Relaxed surfaces of Ti2O3 (R-3c)

Miller indices refer to the conventional cell with roughly a = 5.2 Å, c = 13.6 Å. A slab's termination, or an adsorbate's site, needn't be the most stable one. Unless it was free, the lattice is the bulk crystal's, which may come from another functional.

A (01-12) slab (18 O and 12 Ti atoms), relaxed in r2SCAN:
30
Lattice="5.0972 0 0 0 5.4474 0 0 0 24.4662" pbc="T T F"
O 3.397 1.069 7.376
O 4.249 3.793 7.376
Ti 4.938 2.061 7.915
Ti 2.708 4.785 7.915
O 0.952 0.443 8.403
O 1.596 3.167 8.403
Ti 2.541 1.552 9.157
Ti 0.008 4.276 9.157
O 4.278 2.476 9.717
O 3.367 5.2 9.717
O 1.736 1.572 11.05
O 0.813 4.295 11.05
Ti 0.018 2.472 11.561
Ti 2.53 5.196 11.561
O 4.153 0.847 12.233
O 3.493 3.571 12.233
Ti 2.53 1.946 12.905
Ti 0.018 4.67 12.905
O 1.736 0.123 13.416
O 0.813 2.847 13.416
O 3.367 1.943 14.749
O 4.278 4.666 14.749
Ti 2.541 0.143 15.309
Ti 0.008 2.867 15.309
O 0.952 1.252 16.064
O 1.596 3.975 16.064
Ti 2.708 2.357 16.552
Ti 4.938 5.081 16.552
O 3.397 0.626 17.091
O 4.249 3.35 17.091

A (01-12) slab with F added as an adsorbate (1 F, 36 O and 24 Ti atoms), relaxed in r2SCAN with the first 32 atoms held:
61
Lattice="5.0972 5.4474 0 -5.0972 5.4474 0 0 0 24.4662" pbc="T T F"
O -0.848 3.793 6.126
O -1.7 6.516 6.126
O 3.397 6.516 6.126
O -0.848 9.24 6.126
Ti -0.159 2.061 6.665
Ti -2.389 4.785 6.665
Ti 2.708 4.785 6.665
Ti -0.159 7.509 6.665
O 1.596 3.167 7.153
O -4.145 5.891 7.153
O 0.952 5.891 7.153
O 1.596 8.614 7.153
Ti 0.008 4.276 7.907
Ti -2.557 6.999 7.907
Ti 2.541 6.999 7.907
Ti 0.008 9.723 7.907
O -0.819 2.476 8.467
O -1.73 5.2 8.467
O 3.367 5.2 8.467
O -0.819 7.923 8.467
O 0.813 4.295 9.8
O -3.362 7.019 9.8
O 1.736 7.019 9.8
O 0.813 9.743 9.8
Ti 0.018 2.472 10.311
Ti -2.567 5.196 10.311
Ti 2.53 5.196 10.311
Ti 0.018 7.92 10.311
O -1.605 3.571 10.983
O -0.944 6.295 10.983
O 4.153 6.295 10.983
O -1.605 9.019 10.983
Ti 0.014 4.675 11.655
Ti -2.555 7.394 11.702
Ti 2.531 7.399 11.656
Ti 0.022 10.122 11.662
O 0.816 2.846 12.154
O -3.352 5.565 12.163
O 1.728 5.573 12.152
O 0.811 8.289 12.162
O -1.739 1.95 13.484
O -0.816 4.676 13.489
O 4.269 4.673 13.484
O -1.773 7.416 13.554
Ti 0.028 2.849 14.04
Ti 2.524 5.565 14.041
Ti -0.027 8.3 14.035
Ti -2.56 5.607 14.067
O 0.936 1.226 14.756
O -3.526 3.967 14.794
O 1.594 3.978 14.755
O 0.946 6.695 14.783
Ti -0.133 5.049 15.284
Ti 2.685 7.795 15.273
Ti -0.168 10.515 15.284
Ti -2.484 7.771 15.608
O -0.874 3.333 15.785
O -1.66 6.047 15.823
O 3.378 6.058 15.799
O -0.882 8.762 15.807
F 1.783 2.447 17.194
